Relaxed structures from a DFT study of interstitial H in amorphous Ga-Zn oxide (Ga:Zn = 5:1)

They can include metastable forms and reference structures, such as a clean host or a free molecule. Learned potentials proposed many of the starting structures, and made any amorphous part.

A periodic cell (Ga60HO102Zn12, charge +1), relaxed in r2SCAN:
175
Lattice="12.7802 0 0 0 12.7802 0 0 0 12.7802" pbc="T T T"
O 3.087 11.715 0.002
O 9.865 12.583 0.035
Ga 9.32 10.738 0.162
O 0.731 2.52 0.258
O 3.208 1.64 0.371
Ga 5.086 8.614 0.492
O 0.893 9.785 0.479
O 5.929 0.014 0.566
O 10.835 4.411 0.573
Zn 8.213 7.292 0.573
Ga 11.787 2.821 0.789
O 6.859 4.168 0.79
O 2.655 4.776 0.843
Ga 4.168 0.201 0.906
O 9.427 9.025 0.896
O 8.444 1.615 1.165
O 4.47 7.068 1.237
Ga 5.692 5.577 1.27
O 1.675 7.379 1.331
Ga 1.904 11.002 1.312
H 0.134 7.169 1.363
Zn 2.241 3.038 1.5
O 11.939 7.014 1.526
O 8.304 11.626 1.751
O 11.243 1.402 1.854
Ga 9.693 0.297 1.961
Ga 7.579 3.025 1.975
Ga 3.087 6.085 2.02
Ga 10.486 8.085 2.002
Ga 6.872 0.115 2.146
O 5.56 9.516 2.056
O 1.266 12.509 2.132
O 7.07 6.58 2.169
Ga 11.268 5.379 2.272
O 9.664 6.419 2.322
O 10.989 11.653 2.417
O 12.292 3.843 2.48
Ga 12.359 0.118 2.615
O 3.901 12.333 2.592
O 6.316 1.841 2.735
O 4.595 5.072 2.741
O 2.744 9.942 2.671
Ga 1.742 8.409 2.863
O 8.614 3.985 3.144
Ga 4.546 10.665 3.057
Zn 6.178 8.01 3.237
O 2.295 2.352 3.313
Zn 7.865 10.509 3.288
Ga 8.251 5.82 3.486
Zn 2.441 0.42 3.62
O 2.337 6.75 3.568
O 6.358 11.784 3.596
O 8.967 0.829 3.677
O 10.709 8.85 3.659
Ga 12.485 2.915 4.039
O 7.801 8.789 3.97
Ga 10.901 10.683 3.982
O 0.547 8.873 4.147
O 12.607 1.108 4.174
O 11.702 6.041 4.207
Ga 5.655 2.032 4.447
Zn 9.093 2.665 4.48
Ga 5.049 5.319 4.527
O 4.984 7.287 4.598
O 4.595 3.457 4.784
Ga 11.933 7.799 4.768
O 9.303 10.933 4.836
O 12.327 11.394 4.79
Ga 2.71 3.244 4.872
O 6.86 5.234 4.856
O 4.714 10.274 4.898
O 0.918 4.007 5.01
O 4.609 0.633 5.059
O 10.89 3.309 5.064
O 8.957 6.649 5.125
Ga 2.309 6.611 5.336
Zn 1.16 10.397 5.289
Ga 8.837 12.707 5.27
O 7.243 2.165 5.424
Ga 8.989 8.555 5.358
O 1.876 12.342 5.401
Ga 5.611 11.881 5.451
Ga 12.383 5.152 5.7
Ga 4.46 8.639 5.726
Ga 12.729 0.139 5.836
O 3.405 5.256 5.88
O 2.661 8.292 6.024
O 0.605 6.752 6.066
O 10.784 8.362 6.177
O 7.307 12.12 6.23
Ga 7.92 5.742 6.322
O 9.883 0.887 6.422
O 2.74 2.188 6.384
Ga 3.217 0.358 6.494
O 12.689 1.841 6.719
Ga 11.039 2.737 6.825
O 8.094 9.196 6.919
Ga 7.069 2.95 7.039
O 0.661 9.821 7.107
O 4.551 11.974 7.117
O 8.461 4.205 7.166
O 11.724 4.539 7.313
Ga 1.246 8.129 7.383
O 5.037 8.519 7.426
O 11.882 12.193 7.414
Ga 7.894 10.96 7.522
O 5.569 3.966 7.587
Ga 3.758 4.488 7.566
O 7.1 6.65 7.71
Ga 1.372 2.179 7.789
Ga 10.946 8.082 8.009
O 2.094 0.446 8.064
Ga 10.352 0.26 8.181
Ga 6.811 8.508 8.196
O 2.195 3.853 8.251
Ga 12.432 10.733 8.346
O 10.336 2.269 8.47
O 12.624 7.383 8.471
O 7.548 2.158 8.601
Ga 6.136 5.414 8.725
O 6.513 10.48 8.657
O 9.15 11.637 8.664
O 4.34 5.841 8.77
O 10.111 6.62 8.751
O 2.372 7.824 8.833
Ga 5.032 11.569 8.836
Ga 11.552 5.44 8.949
Ga 4.181 7.703 8.897
O 10.961 9.68 8.884
Zn 8.823 3.643 9.154
O 0.347 2.552 9.51
Ga 2.015 12.286 9.627
O 8.281 8.694 9.723
O 3.439 11.011 9.711
O 5.75 8.046 9.805
O 0.614 11.133 9.848
O 11.13 0.405 9.925
O 5.407 0.159 9.974
Ga 6.638 1.49 9.996
Ga 1.436 3.954 9.975
O 7.343 5.059 10.02
O 0.32 5.399 10.028
Ga 9.535 10.28 10.023
Ga 11.376 2.319 10.063
O 10.58 4.254 10.136
Zn 8.667 6.769 10.078
Ga 1.106 7.099 10.062
O 2.378 0.876 10.779
O 7.913 0.686 11.049
O 5.669 2.73 10.952
O 2.898 3.789 10.981
Ga 6.85 9.169 10.972
Zn 3.873 2.095 11.211
O 0.487 8.348 11.206
O 2.482 6.702 11.362
O 8.204 10.569 11.445
Zn 12.755 10.198 11.54
O 5.624 10.488 11.53
Ga 3.825 10.632 11.469
O 10.801 10.646 11.462
O 8.482 3.368 11.577
Ga 6.652 4.143 11.649
Ga 11.303 12.565 11.635
Zn 6.741 12.063 11.68
O 10.887 2.053 11.895
Ga 9.82 4.671 11.872
O 9.075 6.327 11.902
Ga 3.393 5.247 11.972
Ga 9.007 1.616 12.157
O 5.228 5.325 12.155
O 3.534 9.04 12.314
O 0.182 12.442 12.345
Ga 1.462 0.969 12.377
Ga 1.843 8.214 12.479
O 6.694 8.158 12.507

A periodic cell (Ga60HO102Zn12, charge +1), relaxed in HSE06:
175
Lattice="12.7802 0 0 0 12.7802 0 0 0 12.7802" pbc="T T T"
O 3.092 11.702 0.002
O 9.868 12.58 0.036
Ga 9.317 10.739 0.158
O 0.725 2.511 0.267
O 3.203 1.622 0.36
Ga 5.077 8.602 0.494
O 0.901 9.785 0.46
O 5.922 0.014 0.577
O 10.859 4.42 0.558
Zn 8.204 7.311 0.55
Ga 11.783 2.821 0.786
O 6.835 4.153 0.797
Ga 4.16 0.19 0.907
O 2.668 4.775 0.856
O 9.44 9.022 0.887
O 8.44 1.613 1.168
O 4.467 7.056 1.226
Ga 5.69 5.571 1.278
O 1.671 7.383 1.338
Ga 1.905 10.992 1.304
H 0.138 7.163 1.373
Zn 2.247 3.028 1.488
O 11.948 7.01 1.543
O 8.304 11.627 1.744
O 11.233 1.404 1.847
Ga 9.685 0.296 1.961
Ga 7.565 3.017 1.976
Ga 3.09 6.089 2.027
Ga 10.484 8.074 1.994
O 5.54 9.503 2.056
O 1.248 12.482 2.131
Ga 6.869 0.115 2.151
O 7.081 6.577 2.156
Ga 11.276 5.375 2.267
O 9.684 6.407 2.347
O 10.987 11.668 2.43
O 12.262 3.832 2.497
Ga 12.353 0.131 2.601
O 3.893 12.315 2.585
O 6.314 1.837 2.748
O 2.735 9.934 2.664
O 4.6 5.094 2.756
Ga 1.738 8.405 2.87
Ga 4.54 10.655 3.054
O 8.581 3.979 3.152
Zn 6.186 8.006 3.235
O 2.312 2.313 3.288
Zn 7.867 10.518 3.297
Ga 8.247 5.814 3.484
Zn 2.425 0.386 3.612
O 2.343 6.755 3.571
O 10.723 8.857 3.636
O 6.355 11.782 3.587
O 8.95 0.816 3.679
O 7.808 8.791 3.966
Ga 10.906 10.683 3.978
Ga 12.436 2.909 4.057
O 12.604 1.103 4.168
O 11.735 6.04 4.243
O 0.547 8.852 4.161
Ga 5.635 2.045 4.451
Zn 9.059 2.654 4.488
Ga 5.033 5.332 4.545
O 4.974 7.313 4.595
Ga 2.69 3.183 4.846
O 4.556 3.463 4.777
Ga 11.911 7.804 4.751
O 9.308 10.925 4.825
O 12.318 11.379 4.814
O 6.84 5.253 4.861
O 4.722 10.289 4.892
O 0.923 3.976 4.998
O 4.609 0.634 5.059
O 10.857 3.27 5.073
O 8.935 6.651 5.124
Ga 2.374 6.661 5.34
Zn 1.15 10.38 5.311
Ga 8.844 12.689 5.269
O 7.211 2.183 5.435
Ga 8.972 8.55 5.366
Ga 5.613 11.892 5.443
O 1.868 12.33 5.405
Ga 12.467 5.176 5.72
Ga 4.475 8.665 5.728
Ga 12.727 0.132 5.832
O 3.47 5.325 5.911
O 2.672 8.349 6.022
O 0.689 6.734 6.101
O 10.776 8.352 6.169
O 7.309 12.104 6.216
Ga 7.903 5.747 6.321
O 9.868 0.86 6.431
O 2.726 2.161 6.369
Ga 3.211 0.341 6.492
O 12.693 1.837 6.714
Ga 11.062 2.754 6.831
O 8.088 9.2 6.92
Ga 7.063 2.957 7.051
O 0.65 9.807 7.125
O 4.554 11.979 7.114
O 8.442 4.218 7.169
O 11.75 4.549 7.301
Ga 1.257 8.125 7.392
O 5.046 8.508 7.422
O 11.892 12.199 7.424
Ga 7.888 10.961 7.523
O 5.571 3.972 7.6
Ga 3.771 4.512 7.57
O 7.103 6.653 7.72
Ga 1.379 2.166 7.782
Ga 10.959 8.084 8.003
O 2.098 0.441 8.066
Ga 10.352 0.257 8.176
O 2.225 3.83 8.245
Ga 6.812 8.511 8.199
Ga 12.427 10.734 8.349
O 10.346 2.276 8.457
O 12.627 7.382 8.469
O 7.547 2.173 8.611
O 6.505 10.484 8.644
Ga 6.147 5.414 8.733
O 9.151 11.629 8.659
O 4.355 5.842 8.789
O 10.127 6.626 8.75
O 2.382 7.813 8.834
Ga 5.031 11.578 8.835
Ga 11.562 5.444 8.941
Ga 4.191 7.699 8.89
O 10.958 9.679 8.878
Zn 8.826 3.656 9.144
O 0.346 2.56 9.496
Ga 2.014 12.285 9.627
O 8.278 8.704 9.726
O 3.441 11.024 9.716
O 5.749 8.063 9.8
O 0.613 11.136 9.844
O 11.112 0.416 9.925
O 5.417 0.171 9.953
Ga 6.642 1.5 10
Ga 1.445 3.951 9.955
O 7.346 5.059 10.03
O 0.335 5.397 10.003
Ga 9.53 10.281 10.018
Ga 11.375 2.322 10.055
O 10.584 4.259 10.129
Zn 8.686 6.781 10.079
Ga 1.115 7.095 10.064
O 2.37 0.875 10.774
O 5.67 2.733 10.954
O 2.884 3.796 10.989
Ga 6.843 9.184 10.966
O 7.909 0.703 11.062
Zn 3.866 2.106 11.212
O 0.492 8.336 11.204
O 2.475 6.697 11.374
O 8.204 10.573 11.447
Zn 12.746 10.184 11.529
O 5.623 10.506 11.501
Ga 3.827 10.627 11.466
O 10.794 10.651 11.451
O 8.484 3.381 11.602
Ga 11.295 12.564 11.627
Ga 6.649 4.142 11.655
Zn 6.742 12.074 11.688
O 10.88 2.063 11.887
Ga 9.829 4.674 11.869
O 9.09 6.331 11.902
Ga 3.392 5.247 11.981
Ga 9.007 1.627 12.164
O 5.225 5.319 12.162
O 3.537 9.037 12.307
O 0.172 12.456 12.334
Ga 1.454 0.973 12.365
Ga 1.842 8.21 12.482
O 6.682 8.178 12.498

A periodic cell (Ga60HO102Zn12, charge +1), relaxed in r2SCAN:
175
Lattice="12.7802 0 0 0 12.7802 0 0 0 12.7802" pbc="T T T"
O 9.857 12.463 0.077
H 0.104 11.444 0.194
O 3.058 11.635 0.222
O 0.739 2.395 0.341
Ga 9.14 10.71 0.273
O 3.28 1.629 0.457
O 10.935 4.452 0.548
Zn 8.197 7.307 0.529
Ga 5.084 8.672 0.566
O 5.968 12.734 0.629
Ga 11.813 2.829 0.847
O 6.958 4.21 0.756
O 2.753 4.775 0.772
Ga 4.224 0.189 0.996
O 9.346 9.009 0.954
O 8.462 1.592 1.182
Ga 5.779 5.625 1.21
O 4.513 7.053 1.164
O 0.654 9.914 1.154
O 1.932 7.393 1.37
Zn 2.25 3.104 1.513
O 11.934 7.255 1.718
Ga 2.016 10.977 1.734
O 8.301 11.611 1.844
O 11.254 1.384 1.865
O 1.29 12.72 1.943
Ga 9.716 0.287 2.006
Ga 7.572 3.026 1.958
Ga 3.151 6.052 2.049
Ga 10.332 8.093 2.147
Ga 0.597 8.348 2.137
O 5.441 9.583 2.143
Ga 6.893 0.127 2.221
O 7.119 6.651 2.154
Ga 11.361 5.478 2.323
O 9.665 6.366 2.359
O 12.272 3.859 2.519
O 11.003 11.678 2.501
Ga 12.394 0.125 2.674
O 6.301 1.863 2.72
O 4.763 5.064 2.654
O 3.931 12.439 2.704
O 8.557 3.978 3.162
Zn 6.213 8.066 3.219
O 2.688 10.208 3.26
Ga 4.535 10.743 3.26
O 2.224 2.505 3.358
Ga 8.234 5.811 3.498
Zn 7.893 10.584 3.474
O 2.238 5.641 3.58
Zn 2.539 0.632 3.696
O 8.939 0.841 3.691
O 6.369 11.836 3.691
O 10.67 8.885 3.794
O 0.607 8.446 3.974
O 7.834 8.813 4.008
Ga 12.455 2.925 4.082
Ga 11.002 10.722 4.085
O 12.537 1.107 4.221
O 11.629 5.974 4.286
Ga 5.657 2.129 4.433
O 4.889 7.315 4.444
Zn 9.077 2.697 4.499
Ga 5.039 5.369 4.468
O 12.634 11.323 4.606
O 4.591 3.545 4.726
Ga 2.666 3.605 4.806
Ga 11.915 7.723 4.828
O 6.847 5.317 4.869
Zn 1.422 10.09 4.854
O 9.402 11.014 4.933
Ga 2.204 6.643 5.046
O 4.656 0.744 5.133
O 10.85 3.276 5.114
O 4.859 10.3 5.068
O 0.795 3.899 5.21
O 8.976 6.635 5.154
Ga 8.847 12.771 5.314
O 7.251 2.177 5.412
Ga 9.024 8.519 5.395
O 1.984 12.667 5.458
Ga 5.619 11.976 5.58
Ga 4.469 8.602 5.687
Ga 0.12 0.106 5.803
Ga 12.345 5.131 5.793
O 2.649 8.275 5.821
O 3.362 5.333 5.892
O 0.599 6.732 6.065
Ga 7.935 5.713 6.34
O 10.8 8.319 6.253
O 7.342 12.158 6.287
O 9.837 0.952 6.5
O 2.887 2.526 6.487
Ga 3.298 0.633 6.578
O 12.687 1.773 6.813
O 0.719 9.777 6.83
Ga 11.021 2.658 6.855
O 8.092 9.185 6.933
Ga 7.075 2.896 7.055
O 8.459 4.164 7.181
O 11.811 12.109 7.205
O 4.577 12.16 7.22
Ga 1.326 8.117 7.279
O 11.67 4.501 7.391
O 5.052 8.383 7.374
Ga 3.694 4.349 7.462
Ga 7.881 10.944 7.537
O 5.557 3.88 7.564
Ga 1.352 2.341 7.787
O 7.155 6.604 7.77
Ga 11.015 8.031 8.064
Ga 12.485 10.671 8.058
Ga 10.392 0.212 8.183
O 2.204 0.676 8.181
Ga 6.798 8.473 8.175
O 2.067 4.031 8.295
O 12.743 7.501 8.496
O 7.542 2.096 8.618
O 10.352 2.214 8.55
O 6.469 10.473 8.644
Ga 6.128 5.307 8.688
O 9.182 11.58 8.665
O 4.348 5.735 8.753
O 2.434 7.859 8.766
O 10.195 6.612 8.866
Ga 4.22 7.577 8.866
O 11.084 9.652 8.927
Ga 5.004 11.59 8.905
Ga 11.53 5.327 9.049
Zn 8.836 3.568 9.176
O 0.347 2.584 9.577
O 0.614 11.09 9.605
Ga 1.967 12.342 9.623
O 8.282 8.691 9.735
O 5.758 8.036 9.789
O 3.393 11.063 9.768
O 11.254 0.308 9.898
Ga 6.633 1.483 10.036
Ga 1.425 3.989 10.046
O 7.366 4.975 9.979
Zn 8.61 6.72 10.042
Ga 1.172 7.105 9.976
Ga 9.488 10.231 10.013
O 5.387 0.159 10.077
Ga 11.409 2.252 10.117
O 0.297 5.45 10.11
O 10.581 4.188 10.206
Zn 12.487 9.836 10.848
O 2.282 0.688 11.021
O 5.658 2.688 11.021
O 2.928 3.685 10.962
Ga 6.79 9.184 10.96
O 7.933 0.66 11.064
O 2.63 6.581 11.204
Zn 3.825 1.971 11.261
O 0.729 8.345 11.295
O 10.785 10.549 11.387
O 5.561 10.512 11.513
O 8.162 10.565 11.468
Ga 3.753 10.691 11.535
O 8.52 3.334 11.591
Ga 6.696 4.105 11.633
Ga 11.196 12.434 11.591
Zn 6.706 12.069 11.696
O 10.9 1.919 11.919
Ga 9.824 4.673 11.914
Ga 3.525 5.121 11.918
O 9.035 6.308 11.884
O 5.331 5.343 12.08
Ga 9.011 1.596 12.18
Ga 2.13 7.898 12.428
O 3.533 9.072 12.355
O 0.108 12.218 12.365
O 6.678 8.241 12.537
Ga 1.532 0.771 12.733

A periodic cell (Ga60HO102Zn12, charge +1), relaxed in HSE06:
175
Lattice="12.7802 0 0 0 12.7802 0 0 0 12.7802" pbc="T T T"
O 9.861 12.45 0.083
H 0.104 11.452 0.191
O 3.063 11.617 0.221
Ga 9.131 10.711 0.279
O 0.733 2.392 0.36
O 3.273 1.614 0.456
O 10.951 4.461 0.54
Zn 8.19 7.323 0.52
Ga 5.076 8.653 0.571
O 5.955 12.725 0.631
O 6.92 4.18 0.763
O 2.753 4.78 0.782
Ga 11.809 2.837 0.854
Ga 4.212 0.174 0.995
O 9.353 9.011 0.958
O 8.466 1.59 1.179
Ga 5.766 5.607 1.218
O 4.51 7.04 1.164
O 0.656 9.915 1.152
O 1.93 7.41 1.358
Zn 2.259 3.101 1.517
O 11.936 7.261 1.737
Ga 2.009 10.979 1.727
O 8.297 11.614 1.846
O 11.243 1.39 1.861
O 1.28 12.715 1.933
Ga 9.708 0.289 2.006
Ga 7.562 3.009 1.956
Ga 3.14 6.062 2.051
O 7.119 6.637 2.144
Ga 0.602 8.355 2.142
O 5.416 9.562 2.147
Ga 6.874 0.104 2.222
Ga 10.33 8.091 2.153
Ga 11.369 5.487 2.331
O 9.674 6.365 2.371
O 12.249 3.86 2.53
O 11.004 11.693 2.508
Ga 12.388 0.142 2.665
O 6.311 1.84 2.734
O 4.749 5.067 2.661
O 3.928 12.428 2.7
O 8.537 3.97 3.156
Zn 6.216 8.055 3.223
O 2.675 10.22 3.256
Ga 4.522 10.732 3.258
O 2.26 2.5 3.362
Ga 8.232 5.801 3.49
Zn 7.898 10.591 3.494
O 2.225 5.693 3.574
Zn 2.535 0.622 3.693
O 8.945 0.838 3.697
O 6.357 11.819 3.687
O 10.658 8.89 3.795
O 0.581 8.48 3.974
O 7.83 8.814 4.013
Ga 12.438 2.933 4.093
Ga 10.995 10.725 4.078
O 12.56 1.118 4.208
O 11.637 5.977 4.299
Ga 5.662 2.113 4.442
Zn 9.071 2.694 4.492
Ga 5.04 5.356 4.464
O 4.899 7.302 4.461
O 12.611 11.336 4.62
O 4.603 3.533 4.729
Ga 2.679 3.56 4.833
Ga 11.912 7.727 4.822
O 6.846 5.318 4.862
Zn 1.404 10.113 4.851
O 9.403 11.024 4.927
O 4.663 0.729 5.139
O 10.842 3.258 5.121
Ga 2.221 6.627 5.067
O 8.963 6.631 5.148
O 4.849 10.294 5.063
O 0.801 3.902 5.196
Ga 8.85 12.773 5.319
O 7.247 2.176 5.426
Ga 9.02 8.507 5.392
O 1.979 12.656 5.459
Ga 5.616 11.962 5.58
Ga 4.472 8.598 5.686
Ga 0.117 0.113 5.796
Ga 12.373 5.143 5.798
O 2.661 8.256 5.831
O 3.358 5.3 5.888
O 0.612 6.738 6.068
O 10.798 8.306 6.248
Ga 7.923 5.716 6.332
O 7.342 12.141 6.275
O 9.839 0.941 6.51
O 2.886 2.495 6.483
Ga 3.296 0.608 6.577
O 12.699 1.779 6.804
O 0.735 9.789 6.832
Ga 11.037 2.659 6.859
O 8.099 9.183 6.931
Ga 7.074 2.903 7.061
O 8.441 4.178 7.186
O 4.576 12.146 7.22
O 11.828 12.124 7.219
Ga 1.341 8.132 7.278
O 11.678 4.508 7.383
O 5.061 8.387 7.369
Ga 3.71 4.361 7.474
Ga 7.886 10.94 7.531
O 5.56 3.884 7.575
Ga 1.366 2.322 7.789
O 7.153 6.608 7.763
Ga 11.034 8.036 8.056
Ga 12.493 10.678 8.054
Ga 10.396 0.209 8.184
O 2.207 0.664 8.183
Ga 6.802 8.477 8.171
O 2.099 3.996 8.3
O 10.363 2.217 8.545
O 12.762 7.53 8.491
O 7.539 2.113 8.626
O 6.472 10.471 8.627
Ga 6.14 5.315 8.688
O 4.362 5.747 8.739
O 9.184 11.575 8.659
O 2.448 7.86 8.765
O 10.22 6.623 8.871
Ga 4.231 7.585 8.854
O 11.089 9.659 8.91
Ga 5.01 11.587 8.906
Ga 11.527 5.318 9.045
Zn 8.835 3.578 9.172
O 0.342 2.591 9.573
O 0.618 11.095 9.601
Ga 1.972 12.339 9.629
O 8.285 8.701 9.74
O 5.765 8.043 9.778
O 3.398 11.072 9.774
O 11.237 0.313 9.906
Ga 6.635 1.49 10.038
Ga 1.426 3.988 10.035
O 7.362 4.982 9.986
Zn 8.633 6.734 10.049
Ga 1.178 7.109 9.967
Ga 9.486 10.235 10.009
O 5.406 0.161 10.057
Ga 11.408 2.248 10.116
O 0.308 5.452 10.073
O 10.577 4.191 10.205
Zn 12.485 9.832 10.829
O 2.274 0.687 11.025
O 5.655 2.69 11.016
O 2.911 3.697 10.977
Ga 6.787 9.191 10.955
O 7.931 0.679 11.074
O 2.618 6.578 11.207
Zn 3.813 1.989 11.271
O 0.729 8.344 11.285
O 10.784 10.549 11.368
O 5.563 10.524 11.471
O 8.163 10.568 11.474
Ga 3.761 10.682 11.533
O 8.517 3.353 11.611
Ga 6.686 4.105 11.636
Ga 11.187 12.425 11.591
Zn 6.706 12.077 11.692
O 10.891 1.929 11.915
Ga 9.83 4.678 11.916
Ga 3.516 5.13 11.929
O 9.045 6.313 11.888
O 5.322 5.337 12.088
Ga 9.012 1.614 12.182
O 3.543 9.061 12.342
Ga 2.126 7.904 12.418
O 0.099 12.224 12.366
O 6.668 8.258 12.534
Ga 1.521 0.778 12.731

A periodic cell (Ga60HO102Zn12, charge +1), relaxed in r2SCAN:
175
Lattice="12.7802 0 0 0 12.7802 0 0 0 12.7802" pbc="T T T"
O 9.879 12.559 0.075
Ga 9.272 10.747 0.2
O 3.021 11.634 0.19
O 0.727 2.403 0.277
O 3.243 1.589 0.402
O 10.947 4.488 0.538
Zn 8.253 7.333 0.502
Ga 5.167 8.836 0.453
O 5.929 12.773 0.628
O 6.924 4.272 0.745
Ga 11.81 2.844 0.818
O 2.844 4.702 0.772
O 4.356 7.134 0.888
O 9.363 9.046 0.942
Ga 4.173 0.166 1.006
O 0.592 9.781 0.996
Ga 5.763 5.744 1.107
O 8.438 1.637 1.198
Zn 2.234 3.018 1.449
O 1.884 7.215 1.477
O 11.902 7.245 1.647
Ga 1.847 10.969 1.584
O 8.307 11.656 1.795
O 11.233 1.422 1.867
Ga 7.538 3.08 1.942
Ga 9.689 0.312 2.019
O 1.277 12.687 2.011
Ga 3.141 5.931 2.12
O 7.085 6.737 2.093
Ga 10.32 8.112 2.14
Ga 0.583 8.299 2.115
O 5.406 9.6 2.117
Ga 6.871 0.172 2.211
Ga 11.32 5.466 2.301
O 9.636 6.392 2.352
O 12.252 3.853 2.517
O 10.994 11.689 2.518
Ga 12.367 0.151 2.626
O 4.821 5.289 2.646
O 6.269 1.922 2.707
O 3.961 12.431 2.729
O 2.546 10.166 3.109
O 8.512 4.03 3.161
Zn 6.212 8.127 3.222
Ga 4.36 10.678 3.194
O 2.196 2.438 3.289
Zn 7.912 10.617 3.41
Ga 8.18 5.863 3.478
Zn 2.454 0.549 3.652
O 8.961 0.871 3.717
O 2.324 5.496 3.72
O 6.469 11.915 3.717
O 10.68 8.887 3.78
O 0.59 8.393 3.949
O 7.846 8.85 3.969
Ga 12.39 2.876 4.069
Ga 11.001 10.726 4.096
O 12.501 1.056 4.229
O 11.63 5.97 4.269
Ga 5.612 2.211 4.411
O 4.841 7.43 4.412
Zn 9.028 2.73 4.49
Ga 4.985 5.475 4.529
O 4.511 3.633 4.635
Ga 2.605 3.559 4.698
O 12.619 11.248 4.703
Ga 11.883 7.715 4.822
O 6.799 5.393 4.861
Zn 1.387 10.023 4.871
O 9.399 10.992 4.937
O 4.779 10.364 4.993
O 4.66 0.804 5.116
O 10.815 3.271 5.111
Ga 2.239 6.643 5.113
O 8.943 6.677 5.133
O 0.764 3.856 5.179
Ga 8.852 12.756 5.314
O 7.204 2.252 5.395
Ga 9.01 8.568 5.386
O 1.981 12.64 5.446
Ga 5.646 12.026 5.489
Ga 4.422 8.681 5.689
Ga 0.115 0.051 5.839
Ga 12.345 5.113 5.771
O 2.589 8.352 5.811
O 3.539 5.561 6.011
O 0.619 6.705 6.088
O 10.791 8.308 6.246
Ga 7.91 5.756 6.329
O 7.346 12.18 6.306
O 2.867 2.556 6.429
Ga 3.303 0.647 6.524
O 9.897 0.892 6.495
O 12.689 1.76 6.787
Ga 11.024 2.628 6.839
O 8.064 9.215 6.917
O 0.676 9.756 6.966
Ga 7.047 2.925 7.056
O 8.425 4.202 7.163
O 4.604 12.182 7.165
Ga 1.283 8.097 7.335
O 11.914 12.099 7.35
O 11.692 4.492 7.379
O 5.009 8.45 7.374
Ga 3.693 4.403 7.46
O 5.536 3.908 7.575
Ga 7.901 10.972 7.562
Ga 1.359 2.345 7.741
O 7.109 6.637 7.755
O 2.215 0.672 8.131
Ga 10.995 8.042 8.066
Ga 10.425 0.191 8.2
Ga 6.781 8.505 8.166
O 2.062 4.048 8.265
Ga 12.502 10.636 8.269
O 10.342 2.225 8.53
O 12.706 7.421 8.547
O 7.537 2.117 8.607
Ga 6.122 5.333 8.703
O 6.49 10.49 8.677
O 9.189 11.601 8.699
O 4.344 5.76 8.819
O 10.168 6.596 8.815
O 2.402 7.872 8.838
Ga 5.032 11.627 8.839
Ga 4.208 7.605 8.864
O 11.011 9.651 8.908
Ga 11.558 5.365 9.017
Zn 8.856 3.601 9.124
O 0.348 2.571 9.544
Ga 1.984 12.319 9.567
O 8.3 8.695 9.727
O 3.454 11.059 9.716
O 5.74 8.095 9.784
O 0.685 11.027 9.796
O 11.228 0.341 9.929
Ga 6.671 1.471 10.037
Ga 1.421 3.967 10.019
O 7.389 4.987 9.964
Zn 8.626 6.736 10.03
Ga 1.167 7.095 10.046
Ga 9.572 10.24 10.044
O 5.444 0.115 10.1
Ga 11.401 2.275 10.096
O 10.593 4.211 10.173
O 0.302 5.434 10.158
O 2.373 0.686 10.922
O 2.927 3.61 10.919
Ga 6.847 9.204 10.934
O 5.683 2.689 11.003
O 7.942 0.669 11.09
Zn 3.89 1.912 11.22
O 2.629 6.497 11.221
O 8.186 10.587 11.45
O 0.613 8.266 11.462
O 10.815 10.576 11.505
Ga 3.765 10.744 11.492
O 8.532 3.349 11.611
Ga 6.73 4.104 11.618
Ga 11.284 12.514 11.647
Zn 0.073 10.267 11.692
O 5.568 10.446 11.716
Zn 6.726 12.064 11.741
O 10.912 1.999 11.92
Ga 9.848 4.678 11.885
Ga 3.569 4.996 11.872
O 9.094 6.331 11.863
O 5.345 5.355 12.004
H 12.73 7.81 12.005
Ga 9.031 1.6 12.2
O 3.486 9.137 12.317
O 0.176 12.24 12.325
O 6.715 8.196 12.482
Ga 1.484 0.777 12.558
Ga 2.651 7.6 12.665
